Relaxed point defects in Co (P4132)

Each is one defect in a periodic cell, named by the atoms that it adds and removes. Nearby atoms may have rearranged, and its site needn't be the most stable one. Unless it was free, the lattice is the bulk crystal's, which may come from another functional.

Zr in place of one Co atom (Co79Zr, net moment 142.6 μB), relaxed in r2SCAN:
80
Lattice="6.0203 -6.0203 -6.0203 6.0203 6.0203 -6.0203 6.0203 6.0203 6.0203" pbc="T T T"
Co 10.721 -0.376 -9.966
Zr 12.795 1.265 -9.273
Co 8.704 -0.341 -8.694
Co 9.828 1.821 -8.735
Co 13.835 3.433 -8.018
Co 7.893 1.162 -7.182
Co 11.754 2.511 -7.105
Co 10.366 0.369 -6.92
Co 9.37 2.668 -6.365
Co 8.184 4.76 -6.366
Co 8.478 -1.123 -6.285
Co 14.417 4.895 -6.21
Co 6.413 0.304 -5.664
Co 12.382 0.35 -5.718
Co 11.183 4.322 -5.642
Co 12.374 6.383 -5.649
Co 7.144 -3.167 -5.537
Co 13.261 2.774 -5.287
Co 7.266 2.644 -5.206
Co 4.902 1.811 -4.876
Co 10.889 1.853 -4.861
Co 8.848 6.595 -4.89
Co 8.76 0.756 -4.817
Co 14.688 6.936 -4.763
Co 7.189 -1.204 -4.165
Co 15.328 3.653 -4.175
Co 9.358 3.798 -4.225
Co 7.173 4.81 -4.183
Co 13.221 4.887 -4.153
Co 9.206 -2.403 -4.147
Co 10.814 -0.299 -3.752
Co 4.803 -0.273 -3.73
Co 10.905 5.776 -3.602
Co 5.593 -2.548 -3.386
Co 12.815 1.224 -3.363
Co 5.661 3.333 -3.385
Co 11.719 3.363 -3.376
Co 6.755 1.153 -3.293
Co 12.799 7.246 -3.293
Co 8.682 -0.346 -2.662
Co 3.772 1.791 -2.72
Co 9.784 1.791 -2.727
Co 9.74 7.823 -2.694
Co 8.711 5.599 -2.623
Co 7.859 3.233 -2.352
Co 13.83 9.329 -2.282
Co 13.847 3.313 -2.217
Co 10.232 4.125 -1.865
Co 4.187 4.176 -1.862
Co 4.119 -1.823 -1.831
Co 10.201 10.189 -1.848
Co 6.309 -0.768 -1.744
Co 6.408 4.999 -1.662
Co 12.418 5.196 -1.732
Co 11.713 2.164 -1.284
Co 1.871 1.131 -1.183
Co 7.853 1.14 -1.155
Co 5.724 2.299 -1.202
Co 11.763 8.252 -1.21
Co 7.957 7.151 -1.042
Co 4.243 0.337 -0.855
Co 10.317 6.331 -0.841
Co 10.217 0.293 -0.724
Co 9.34 2.652 -0.392
Co 3.346 2.653 -0.341
Co 9.433 8.704 -0.318
Co 8.431 4.847 -0.24
Co 11.39 10.19 0.244
Co 0.359 0.333 0.294
Co 11.142 4.274 0.329
Co 5.071 4.255 0.385
Co 7.153 2.786 0.677
Co 10.861 1.893 1.082
Co 4.849 1.843 1.164
Co 8.745 6.811 1.234
Co 9.254 3.673 1.816
Co 7.14 4.873 1.809
Co 5.659 3.354 2.666
Co 8.651 5.661 3.315
Co 6.289 5.327 4.15
